Relaxed structures from a DFT study of these cases:
- tricarbonyl(2,3-dimethylbutadiene)ruthenium adsorbed on a full inhibitor layer of acetic acid (bound by AcOH → C2H3O2* + ½ H2; 6.7 per nm²) on bare Cu(111)
- the reaction [C2H3O2]* + Ru(dmbd)(CO)3 → [C2H3O2]Ru(dmbd)(CO)2* + CO (Ru(dmbd)(CO)3 = tricarbonyl(2,3-dimethylbutadiene)ruthenium) at a full inhibitor layer of acetic acid (bound by AcOH → C2H3O2* + ½ H2; 6.7 per nm²) on bare Cu(111)
- the reaction Ru(dmbd)(CO)3 → Ru(dmbd)(CO)2* + CO* (Ru(dmbd)(CO)3 = tricarbonyl(2,3-dimethylbutadiene)ruthenium) at a full inhibitor layer of acetic acid (bound by AcOH → C2H3O2* + ½ H2; 6.7 per nm²) on bare Cu(111)
- tricarbonyl(2,3-dimethylbutadiene)ruthenium adsorbed on a full inhibitor layer of acetic acid (bound by AcOH → C2H3O2* + ½ H2; 6.7 per nm²), less one molecule per cell, on bare Cu(111)
- the reaction [C2H3O2]* + Ru(dmbd)(CO)3 → [C2H3O2]Ru(dmbd)(CO)2* + CO (Ru(dmbd)(CO)3 = tricarbonyl(2,3-dimethylbutadiene)ruthenium) at a full inhibitor layer of acetic acid (bound by AcOH → C2H3O2* + ½ H2; 6.7 per nm²), less one molecule per cell, on bare Cu(111)
- the reaction Ru(dmbd)(CO)3 → Ru(dmbd)(CO)2* + CO* (Ru(dmbd)(CO)3 = tricarbonyl(2,3-dimethylbutadiene)ruthenium) at a full inhibitor layer of acetic acid (bound by AcOH → C2H3O2* + ½ H2; 6.7 per nm²), less one molecule per cell, on bare Cu(111)

They can include metastable forms and reference structures, such as a clean host or a free molecule. Learned potentials proposed many of the starting structures, and made any amorphous part.

A slab (C20Cu108H30O20), relaxed in r2SCAN+rVV10 with the first 54 atoms held:
178
Lattice="13.0813 0 0 -6.5407 11.3288 0 0 0 25" pbc="T T F"
Cu 2.907 0 6
Cu 7.267 0 6
Cu 11.628 0 6
Cu 0.727 1.259 6
Cu 5.087 1.259 6
Cu 9.448 1.259 6
Cu -1.454 2.518 6
Cu 2.907 2.518 6
Cu 7.267 2.518 6
Cu 0.727 3.776 6
Cu 5.087 3.776 6
Cu 9.448 3.776 6
Cu -1.454 5.035 6
Cu 2.907 5.035 6
Cu 7.267 5.035 6
Cu -3.634 6.294 6
Cu 0.727 6.294 6
Cu 5.087 6.294 6
Cu -1.454 7.553 6
Cu 2.907 7.553 6
Cu 7.267 7.553 6
Cu -3.634 8.811 6
Cu 0.727 8.811 6
Cu 5.087 8.811 6
Cu -5.814 10.07 6
Cu -1.453 10.07 6
Cu 2.907 10.07 6
Cu 1.454 0 8.056
Cu 5.814 0 8.056
Cu 10.174 0 8.056
Cu -0.727 1.259 8.056
Cu 3.634 1.259 8.056
Cu 7.994 1.259 8.056
Cu 1.454 2.518 8.056
Cu 5.814 2.518 8.056
Cu 10.174 2.518 8.056
Cu -0.727 3.776 8.056
Cu 3.634 3.776 8.056
Cu 7.994 3.776 8.056
Cu -2.907 5.035 8.056
Cu 1.454 5.035 8.056
Cu 5.814 5.035 8.056
Cu -0.727 6.294 8.056
Cu 3.634 6.294 8.056
Cu 7.994 6.294 8.056
Cu -2.907 7.553 8.056
Cu 1.454 7.553 8.056
Cu 5.814 7.553 8.056
Cu -5.087 8.811 8.056
Cu -0.727 8.811 8.056
Cu 3.634 8.811 8.056
Cu -2.907 10.07 8.056
Cu 1.454 10.07 8.056
Cu 5.814 10.07 8.056
Cu -0.009 7.532 10.05
Cu 6.521 1.232 10.082
Cu 10.901 1.239 10.133
Cu 4.341 2.5 10.129
Cu 8.735 2.501 10.083
Cu 2.154 3.741 10.084
Cu 6.544 3.741 10.079
Cu 10.894 3.755 10.145
Cu -0.022 5.001 10.123
Cu 4.362 5.02 10.075
Cu 8.693 5.006 10.088
Cu -2.186 6.271 10.072
Cu 2.159 6.29 10.091
Cu 6.52 6.285 10.125
Cu 4.352 7.542 10.139
Cu 8.694 7.559 10.083
Cu -2.207 8.804 10.122
Cu 2.201 8.801 10.081
Cu -0.015 10.048 10.051
Cu -2.203 11.323 10.112
Cu 2.18 11.308 10.115
Cu 2.167 1.25 10.153
Cu -0.003 2.488 10.168
Cu 6.534 8.796 10.152
Cu -4.383 10.051 10.16
Cu 4.362 10.063 10.154
Cu 6.54 11.312 10.187
Cu 2.898 5.035 12.018
Cu 9.435 6.265 12.009
Cu 0.729 8.785 12.006
Cu 9.422 1.244 12.128
Cu 7.278 2.433 12.062
Cu 5.118 3.762 12.087
Cu 7.248 4.982 12.125
Cu 0.707 6.29 12.107
Cu -1.442 7.539 12.07
Cu -1.449 10.04 12.104
Cu -3.611 11.296 12.14
Cu 0.688 11.251 12.078
Cu 11.593 0.002 12.21
Cu 0.764 1.245 12.246
Cu 5.088 1.282 12.161
Cu 11.618 2.52 12.172
Cu 2.925 2.564 12.181
Cu 0.717 3.797 12.169
Cu 9.409 3.796 12.152
Cu -1.518 5.032 12.174
Cu 5.023 6.278 12.165
Cu 2.85 7.519 12.157
Cu 7.278 7.476 12.168
Cu -3.61 8.752 12.193
Cu 5.073 8.78 12.16
Cu 2.865 10.045 12.169
Cu 7.262 10.017 12.232
O 8.366 1.708 13.843
O 6.199 4.186 13.829
O -0.351 7.18 13.783
O -0.466 10.471 13.827
O 11.591 2.464 14.115
O 3.107 3.309 14.066
O 9.058 3.817 14.134
O 1.082 4.278 14.064
O 4.892 5.971 14.142
O 7.767 6.942 14.056
O 2.511 7.625 14.091
O -3.417 8.145 14.1
O 5.165 8.742 14.092
O 2.471 9.873 14.089
O -3.563 11.3 14.074
O 11.424 0.229 14.156
O 1.128 1.233 14.205
O 5.428 1.261 14.154
O -1.625 5.382 14.154
O 7.153 9.767 14.193
C 5.784 0.142 14.578
C 8.633 2.731 14.574
C 2.152 3.921 14.628
C 5.585 5.032 14.575
C -0.909 6.318 14.558
C 8.798 7.402 14.635
C 2.11 0.627 14.711
C 11.536 1.357 14.709
C 2.486 8.75 14.663
C 6.144 9.225 14.716
C 8.371 2.563 16.04
H 9.47 5.975 16.018
C -0.643 6.494 16.021
C 2.314 4.307 16.073
C 5.737 4.848 16.055
H 2.634 5.353 16.089
C 9.017 6.971 16.059
C -0.626 11.222 16.051
C 2.322 0.706 16.199
C 11.609 1.367 16.214
H 7.289 2.563 16.175
H 0.436 6.448 16.17
C 2.429 8.749 16.168
C 6.086 9.127 16.217
H 5.426 3.836 16.32
H 6.794 4.949 16.306
H -0.976 7.487 16.326
H -1.301 10.407 16.32
H 0.395 10.896 16.257
H 3.306 1.144 16.373
H 8.74 1.594 16.372
H -0.508 0.947 16.502
H 5.826 8.105 16.497
H 1.39 8.607 16.474
H 10.834 0.723 16.629
H 5.678 0.782 16.631
H 11.52 2.379 16.602
H 8.817 3.369 16.618
H 3.069 3.698 16.562
H 1.359 4.229 16.59
H 5.149 5.581 16.601
H -1.138 5.724 16.608
H 8.068 6.897 16.585
H -3.391 7.652 16.575
H 3.02 7.925 16.563
H 2.784 9.7 16.562
H 5.289 9.781 16.573
H -4.211 11.026 16.613
H 1.562 1.311 16.687
H 7.029 9.42 16.673

A slab (C29Cu108H40O23Ru), relaxed in r2SCAN+rVV10 with the first 54 atoms held:
201
Lattice="13.0813 0 0 -6.5407 11.3288 0 0 0 30" pbc="T T F"
Cu 2.907 0 6
Cu 7.267 0 6
Cu 11.628 0 6
Cu 0.727 1.259 6
Cu 5.087 1.259 6
Cu 9.448 1.259 6
Cu -1.454 2.518 6
Cu 2.907 2.518 6
Cu 7.267 2.518 6
Cu 0.727 3.776 6
Cu 5.087 3.776 6
Cu 9.448 3.776 6
Cu -1.454 5.035 6
Cu 2.907 5.035 6
Cu 7.267 5.035 6
Cu -3.634 6.294 6
Cu 0.727 6.294 6
Cu 5.087 6.294 6
Cu -1.454 7.553 6
Cu 2.907 7.553 6
Cu 7.267 7.553 6
Cu -3.634 8.811 6
Cu 0.727 8.811 6
Cu 5.087 8.811 6
Cu -5.814 10.07 6
Cu -1.453 10.07 6
Cu 2.907 10.07 6
Cu 1.454 0 8.056
Cu 5.814 0 8.056
Cu 10.174 0 8.056
Cu -0.727 1.259 8.056
Cu 3.634 1.259 8.056
Cu 7.994 1.259 8.056
Cu 1.454 2.518 8.056
Cu 5.814 2.518 8.056
Cu 10.174 2.518 8.056
Cu -0.727 3.776 8.056
Cu 3.634 3.776 8.056
Cu 7.994 3.776 8.056
Cu -2.907 5.035 8.056
Cu 1.454 5.035 8.056
Cu 5.814 5.035 8.056
Cu -0.727 6.294 8.056
Cu 3.634 6.294 8.056
Cu 7.994 6.294 8.056
Cu -2.907 7.553 8.056
Cu 1.454 7.553 8.056
Cu 5.814 7.553 8.056
Cu -5.087 8.811 8.056
Cu -0.727 8.811 8.056
Cu 3.634 8.811 8.056
Cu -2.907 10.07 8.056
Cu 1.454 10.07 8.056
Cu 5.814 10.07 8.056
Cu 6.526 1.224 10.079
Cu 10.901 1.248 10.136
Cu 4.343 2.494 10.126
Cu 8.737 2.503 10.082
Cu 2.16 3.734 10.082
Cu 6.548 3.735 10.08
Cu 10.902 3.76 10.136
Cu -0.01 5.014 10.116
Cu 4.36 5.012 10.073
Cu 8.695 5.014 10.076
Cu -2.163 6.292 10.078
Cu 2.162 6.292 10.068
Cu 6.509 6.281 10.128
Cu 4.336 7.542 10.127
Cu 0.008 7.561 10.095
Cu 8.683 7.555 10.077
Cu -2.193 8.79 10.12
Cu 2.16 8.807 10.098
Cu -0.003 10.026 10.069
Cu 4.352 10.061 10.137
Cu -2.204 11.312 10.109
Cu 2.194 11.313 10.089
Cu 2.169 1.243 10.162
Cu -0.001 2.491 10.175
Cu 6.527 8.795 10.152
Cu -4.395 10.057 10.154
Cu 6.534 11.31 10.188
Cu 2.892 5.034 12.009
Cu 9.447 6.277 11.991
Cu 0.72 11.231 12.024
Cu 5.108 1.236 12.132
Cu 9.413 1.253 12.143
Cu 7.286 2.424 12.073
Cu 5.122 3.746 12.082
Cu 9.416 3.812 12.118
Cu 7.245 4.983 12.121
Cu -1.486 5.059 12.137
Cu 0.719 6.314 12.076
Cu 2.82 7.538 12.104
Cu -1.395 7.57 12.123
Cu -3.631 8.747 12.141
Cu 5.044 8.774 12.136
Cu 2.852 10.044 12.118
Cu -1.415 10.056 12.072
Cu 11.579 0.002 12.194
Cu 0.757 1.238 12.247
Cu 11.616 2.529 12.192
Cu 2.939 2.55 12.188
Cu 0.729 3.799 12.165
Cu 5.002 6.274 12.156
Cu 7.263 7.461 12.181
Cu -3.619 11.279 12.164
Cu 7.238 10.002 12.253
O 6.132 4.186 13.847
O 8.405 1.788 13.923
O 1.16 4.302 14.043
O -0.647 7.315 14.027
O 2.271 7.641 13.968
O 2.229 9.89 13.955
O 11.322 0.201 14.133
O 5.473 1.263 14.097
O 3.093 3.16 14.122
O 9.041 3.93 14.077
O -1.587 5.285 14.094
O 4.756 5.927 14.126
O 5.036 8.731 14.065
O -0.714 10.379 14.132
O -3.613 11.295 14.131
O 1.056 1.193 14.225
O 11.551 2.431 14.15
O 7.566 6.904 14.169
O -3.665 8.114 14.216
O 7.033 9.737 14.233
Cu -2.104 9.125 14.281
C 2.147 8.766 14.525
C 8.683 2.846 14.587
C 2.166 3.837 14.649
C 5.471 5.007 14.573
C -1.004 6.245 14.636
C 5.751 0.217 14.7
C 11.475 1.31 14.715
C 6.008 9.189 14.718
C 2.025 0.597 14.753
C 8.578 7.322 14.767
H 9.385 5.879 16.05
C 1.858 8.777 16.003
C 6.137 0.274 16.141
C 8.535 2.77 16.079
C 2.261 4.156 16.118
C 5.589 4.82 16.057
C -0.704 6.158 16.104
H 0.772 8.797 16.129
H 7.229 0.242 16.171
C 11.581 1.266 16.218
H 2.541 5.209 16.208
C 8.868 6.838 16.156
C 5.912 9.026 16.214
C 2.155 0.614 16.253
H 7.474 2.856 16.312
H 5.303 3.797 16.307
H 6.634 4.952 16.336
H 0.36 6.336 16.255
H 5.653 7.989 16.433
H 3.202 0.743 16.531
H 12.525 0.781 16.465
H 8.877 1.808 16.451
H -0.984 5.179 16.487
H 2.254 7.88 16.476
H 2.276 9.67 16.465
H 10.78 0.655 16.634
H 5.794 1.197 16.606
H 11.562 2.267 16.644
H 3.008 3.541 16.612
H 9.078 3.58 16.562
H 1.286 4.024 16.584
H 4.965 5.529 16.595
H -1.253 6.936 16.638
H 5.101 9.656 16.583
H -4.724 10.972 16.625
H 1.551 1.398 16.703
H 7.941 6.674 16.701
H -3.571 7.535 16.691
H 6.842 9.299 16.711
H -0.773 10.739 16.686
H -2.735 9.913 17.463
H -1.389 8.708 17.653
C -2.163 9.289 18.142
H -4.694 9.79 18.815
O 1.353 11.159 18.908
H -0.303 7.782 19.017
H 8.202 8.047 18.97
C -2.883 8.741 19.262
C 0.341 10.804 19.309
C -4.367 8.92 19.386
O 3.538 1.334 19.613
C 4.175 0.399 19.792
C -0.681 8.027 20.002
Ru -1.322 10.139 19.985
C -2.097 8.074 20.244
H -4.697 9.041 20.416
H -0.066 7.658 20.815
H -3.047 6.485 21.294
C -2.684 7.497 21.497
C -0.987 10.426 21.846
H -3.52 8.078 21.883
H -1.926 7.421 22.276
O -0.791 10.562 22.967

A slab (C29Cu108H40O23Ru), relaxed in r2SCAN+rVV10 with the first 54 atoms held:
201
Lattice="13.0813 0 0 -6.5407 11.3288 0 0 0 30" pbc="T T F"
Cu 2.907 0 6
Cu 7.267 0 6
Cu 11.628 0 6
Cu 0.727 1.259 6
Cu 5.087 1.259 6
Cu 9.448 1.259 6
Cu -1.454 2.518 6
Cu 2.907 2.518 6
Cu 7.267 2.518 6
Cu 0.727 3.776 6
Cu 5.087 3.776 6
Cu 9.448 3.776 6
Cu -1.454 5.035 6
Cu 2.907 5.035 6
Cu 7.267 5.035 6
Cu -3.634 6.294 6
Cu 0.727 6.294 6
Cu 5.087 6.294 6
Cu -1.454 7.553 6
Cu 2.907 7.553 6
Cu 7.267 7.553 6
Cu -3.634 8.811 6
Cu 0.727 8.811 6
Cu 5.087 8.811 6
Cu -5.814 10.07 6
Cu -1.453 10.07 6
Cu 2.907 10.07 6
Cu 1.454 0 8.056
Cu 5.814 0 8.056
Cu 10.174 0 8.056
Cu -0.727 1.259 8.056
Cu 3.634 1.259 8.056
Cu 7.994 1.259 8.056
Cu 1.454 2.518 8.056
Cu 5.814 2.518 8.056
Cu 10.174 2.518 8.056
Cu -0.727 3.776 8.056
Cu 3.634 3.776 8.056
Cu 7.994 3.776 8.056
Cu -2.907 5.035 8.056
Cu 1.454 5.035 8.056
Cu 5.814 5.035 8.056
Cu -0.727 6.294 8.056
Cu 3.634 6.294 8.056
Cu 7.994 6.294 8.056
Cu -2.907 7.553 8.056
Cu 1.454 7.553 8.056
Cu 5.814 7.553 8.056
Cu -5.087 8.811 8.056
Cu -0.727 8.811 8.056
Cu 3.634 8.811 8.056
Cu -2.907 10.07 8.056
Cu 1.454 10.07 8.056
Cu 5.814 10.07 8.056
Cu 2.159 1.229 10.099
Cu 6.532 1.248 10.06
Cu 10.893 1.238 10.146
Cu 4.36 2.495 10.128
Cu 8.726 2.485 10.083
Cu 2.142 3.762 10.103
Cu 6.502 3.763 10.083
Cu 10.888 3.752 10.138
Cu -0.031 5.011 10.132
Cu 4.335 4.988 10.124
Cu 8.71 5.012 10.069
Cu -2.204 6.272 10.091
Cu 2.17 6.268 10.138
Cu 6.53 6.297 10.069
Cu 0.009 7.529 10.061
Cu 4.34 7.551 10.118
Cu 8.712 7.562 10.082
Cu -2.188 8.8 10.104
Cu 2.201 8.793 10.087
Cu 6.532 8.812 10.135
Cu -0.001 10.054 10.064
Cu -2.187 11.303 10.109
Cu 2.194 11.313 10.121
Cu -0.004 2.497 10.164
Cu -4.379 10.054 10.156
Cu 4.365 10.062 10.165
Cu 6.538 11.317 10.183
Cu 7.24 2.533 12.039
Cu 7.197 5.01 12.046
Cu 0.749 8.811 12.031
Cu 7.261 0.009 12.052
Cu 5.088 1.25 12.134
Cu 2.909 2.51 12.059
Cu 9.369 3.768 12.118
Cu 0.697 6.288 12.137
Cu 5.082 6.254 12.064
Cu 9.399 6.272 12.067
Cu -1.433 7.526 12.056
Cu 7.255 7.513 12.11
Cu -1.409 9.995 12.125
Cu -3.59 11.307 12.128
Cu 0.776 1.254 12.22
Cu 9.398 1.256 12.195
Cu 11.606 2.521 12.157
Cu 0.695 3.804 12.199
Cu -1.566 5.019 12.173
Cu 2.915 4.992 12.156
Cu 2.892 7.501 12.175
Cu -3.579 8.788 12.16
Cu 5.088 8.75 12.179
Cu 2.884 10.045 12.163
Cu 7.283 10.025 12.235
Cu 5.071 11.323 12.211
Cu 5.095 3.748 12.29
O 6.293 0.665 13.724
O 8.244 6.773 13.773
O -0.352 7.073 13.78
O 8.582 3.691 13.94
O 3.17 0.25 14.04
O 2.329 9.85 14.034
O 11.586 0.243 14.147
O 1.255 1.41 14.14
O 8.961 1.491 14.132
O 11.594 2.483 14.082
O 0.712 4.268 14.123
O 2.887 4.768 14.089
O -1.882 5.481 14.126
O 2.574 7.62 14.11
O -3.367 8.413 14.128
O 5.252 8.646 14.119
O -0.975 9.918 14.088
O 5.214 3.26 14.2
O 7.195 9.762 14.197
H 5.067 5.886 14.358
C -1.091 6.351 14.55
C -0.586 11.026 14.507
C 8.695 2.616 14.62
C -4.133 7.527 14.551
C 2.274 0.885 14.668
C 11.619 1.381 14.692
C 1.803 4.539 14.694
C 2.411 8.746 14.653
C 6.184 9.235 14.738
H 6.72 5.471 14.861
C 5.665 5.408 15.142
C 5.289 3.964 15.262
C -0.982 6.647 16.01
C 8.821 7.248 16.01
C -0.454 11.301 15.963
C 2.493 1.052 16.14
C 8.483 2.739 16.098
H 5.507 5.944 16.074
C 2.256 8.794 16.144
H 5.694 0.969 16.173
C 11.688 1.424 16.191
C 1.847 4.608 16.192
H 9.236 6.258 16.203
H -1.368 7.656 16.172
C 6.048 9.296 16.234
H 0.613 11.312 16.2
H 3.378 1.682 16.274
H 7.436 2.985 16.294
H 0.069 6.655 16.29
H 7.769 7.195 16.284
O 5.104 3.433 16.395
H 1.19 8.724 16.375
H -0.471 0.939 16.51
H 9.088 3.56 16.484
H 2.059 5.64 16.481
H 2.622 9.745 16.53
H 5.229 9.982 16.454
H 2.703 0.077 16.583
H 10.856 0.858 16.612
H 1.64 1.52 16.624
H 8.731 1.813 16.61
H -1.416 2.45 16.55
H 2.684 4.017 16.562
H 0.911 4.277 16.634
H -1.532 5.927 16.61
H -3.748 7.995 16.61
H 2.775 7.967 16.62
H 5.762 8.323 16.633
H -0.956 10.539 16.554
H 6.96 9.656 16.705
H 4.356 0.795 18.15
C 7.094 4.942 18.302
C 4.464 5.94 18.312
O 8.181 5.333 18.393
H 2.939 2.653 18.513
Ru 5.343 4.304 18.467
O 3.955 6.973 18.461
H 6.037 0.771 18.694
C 5.012 0.984 18.996
O 0.718 7.288 19.023
C 3.629 3.122 19.207
C 1.047 6.258 19.338
C 4.826 2.38 19.502
H 4.744 0.273 19.785
H 7.509 1.722 19.829
H 3.141 3.702 19.981
C 5.84 3.056 20.22
C 7.159 2.436 20.573
C 5.531 4.426 20.577
H 7.92 3.207 20.692
H 4.578 4.648 21.049
H 6.35 5.005 20.995
H 7.078 1.907 21.529

A slab (C28Cu108H40O22Ru), relaxed in r2SCAN+rVV10 with the first 54 atoms held:
199
Lattice="13.0813 0 0 -6.5407 11.3288 0 0 0 30" pbc="T T F"
Cu 2.907 0 6
Cu 7.267 0 6
Cu 11.628 0 6
Cu 0.727 1.259 6
Cu 5.087 1.259 6
Cu 9.448 1.259 6
Cu -1.454 2.518 6
Cu 2.907 2.518 6
Cu 7.267 2.518 6
Cu 0.727 3.776 6
Cu 5.087 3.776 6
Cu 9.448 3.776 6
Cu -1.454 5.035 6
Cu 2.907 5.035 6
Cu 7.267 5.035 6
Cu -3.634 6.294 6
Cu 0.727 6.294 6
Cu 5.087 6.294 6
Cu -1.454 7.553 6
Cu 2.907 7.553 6
Cu 7.267 7.553 6
Cu -3.634 8.811 6
Cu 0.727 8.811 6
Cu 5.087 8.811 6
Cu -5.814 10.07 6
Cu -1.453 10.07 6
Cu 2.907 10.07 6
Cu 1.454 0 8.056
Cu 5.814 0 8.056
Cu 10.174 0 8.056
Cu -0.727 1.259 8.056
Cu 3.634 1.259 8.056
Cu 7.994 1.259 8.056
Cu 1.454 2.518 8.056
Cu 5.814 2.518 8.056
Cu 10.174 2.518 8.056
Cu -0.727 3.776 8.056
Cu 3.634 3.776 8.056
Cu 7.994 3.776 8.056
Cu -2.907 5.035 8.056
Cu 1.454 5.035 8.056
Cu 5.814 5.035 8.056
Cu -0.727 6.294 8.056
Cu 3.634 6.294 8.056
Cu 7.994 6.294 8.056
Cu -2.907 7.553 8.056
Cu 1.454 7.553 8.056
Cu 5.814 7.553 8.056
Cu -5.087 8.811 8.056
Cu -0.727 8.811 8.056
Cu 3.634 8.811 8.056
Cu -2.907 10.07 8.056
Cu 1.454 10.07 8.056
Cu 5.814 10.07 8.056
Cu 2.16 1.229 10.099
Cu 6.532 1.249 10.06
Cu 10.894 1.238 10.146
Cu 4.36 2.496 10.128
Cu 8.726 2.485 10.083
Cu 2.142 3.762 10.103
Cu 6.502 3.763 10.083
Cu 10.889 3.752 10.139
Cu -0.031 5.01 10.133
Cu 4.334 4.988 10.124
Cu 8.71 5.012 10.068
Cu -2.203 6.272 10.091
Cu 2.171 6.268 10.138
Cu 6.53 6.297 10.069
Cu 0.009 7.529 10.061
Cu 4.34 7.551 10.117
Cu 8.713 7.562 10.081
Cu -2.187 8.8 10.105
Cu 2.201 8.792 10.087
Cu 6.532 8.812 10.134
Cu -0.001 10.054 10.064
Cu -2.186 11.303 10.108
Cu 2.194 11.313 10.12
Cu -0.003 2.497 10.165
Cu -4.378 10.053 10.156
Cu 4.365 10.062 10.164
Cu 6.538 11.317 10.183
Cu 7.241 2.534 12.04
Cu 7.197 5.011 12.046
Cu 0.75 8.812 12.032
Cu 7.261 0.009 12.05
Cu 5.089 1.251 12.134
Cu 2.909 2.51 12.06
Cu 9.37 3.768 12.117
Cu 0.697 6.288 12.137
Cu 5.082 6.254 12.065
Cu 9.401 6.272 12.065
Cu -1.432 7.526 12.057
Cu 7.255 7.514 12.108
Cu -1.409 9.995 12.124
Cu -3.589 11.306 12.128
Cu 0.777 1.254 12.22
Cu 9.399 1.256 12.195
Cu 11.606 2.521 12.157
Cu 0.695 3.803 12.2
Cu -1.564 5.02 12.176
Cu 2.915 4.991 12.158
Cu 2.893 7.5 12.174
Cu -3.578 8.787 12.162
Cu 5.089 8.751 12.179
Cu 2.885 10.046 12.161
Cu 7.284 10.025 12.235
Cu 5.072 11.323 12.211
Cu 5.095 3.75 12.29
O 6.294 0.665 13.722
O 8.246 6.769 13.767
O -0.346 7.072 13.783
O 8.581 3.689 13.938
O 3.171 0.247 14.04
O 2.329 9.85 14.031
O 11.588 0.242 14.148
O 1.258 1.408 14.14
O 8.963 1.489 14.133
O 11.595 2.482 14.083
O 0.711 4.265 14.124
O 2.885 4.768 14.09
O -1.878 5.483 14.13
O 2.58 7.621 14.11
O -3.366 8.408 14.131
O 5.253 8.645 14.118
O -0.976 9.918 14.086
O 5.211 3.257 14.197
O 7.197 9.759 14.198
H 5.035 5.891 14.405
C -0.583 11.026 14.505
C 8.697 2.615 14.62
C -1.088 6.355 14.553
C -4.133 7.52 14.55
C 2.275 0.881 14.668
C 11.622 1.38 14.692
C 1.802 4.538 14.696
C 2.421 8.747 14.652
C 6.187 9.231 14.738
H 6.711 5.462 14.819
C 5.67 5.399 15.15
C 5.29 3.955 15.264
C -0.987 6.658 16.013
C 8.816 7.234 16.007
C -0.445 11.299 15.96
C 2.494 1.047 16.14
C 8.492 2.742 16.099
H 5.559 5.918 16.098
C 2.287 8.8 16.145
H 5.706 0.967 16.173
C 11.696 1.424 16.192
C 1.845 4.608 16.193
H 9.224 6.24 16.195
H -1.372 7.67 16.165
C 6.052 9.288 16.234
H 0.623 11.308 16.192
H 3.381 1.675 16.276
H 7.45 3.003 16.299
H 0.061 6.662 16.303
H 7.763 7.185 16.277
O 5.103 3.418 16.393
H 1.225 8.717 16.392
H -0.468 0.928 16.508
H -1.395 2.45 16.549
H 9.111 3.553 16.481
H 2.061 5.638 16.485
H 2.645 9.758 16.52
H 5.246 9.987 16.458
H 2.7 0.071 16.583
H 10.859 0.868 16.614
H 1.642 1.517 16.623
H 8.728 1.812 16.609
H 2.68 4.012 16.564
H 0.907 4.28 16.634
H -1.545 5.944 16.613
H -3.75 7.973 16.613
H 2.823 7.981 16.616
H 5.749 8.317 16.629
H -0.946 10.538 16.553
H 6.97 9.63 16.707
H 4.374 0.752 18.148
C 7.082 4.931 18.309
C 4.431 5.895 18.322
O 8.167 5.33 18.397
H 2.95 2.601 18.519
Ru 5.339 4.272 18.474
O 3.895 6.913 18.468
H 6.056 0.729 18.692
C 5.031 0.942 18.993
C 3.64 3.073 19.211
C 4.843 2.338 19.499
H 4.763 0.231 19.783
H 7.53 1.694 19.811
H 3.152 3.64 19.996
C 5.856 3.017 20.216
C 7.183 2.409 20.557
C 5.536 4.381 20.585
H 7.94 3.186 20.664
H 6.351 4.964 21.003
H 4.582 4.59 21.062
H 7.118 1.883 21.515
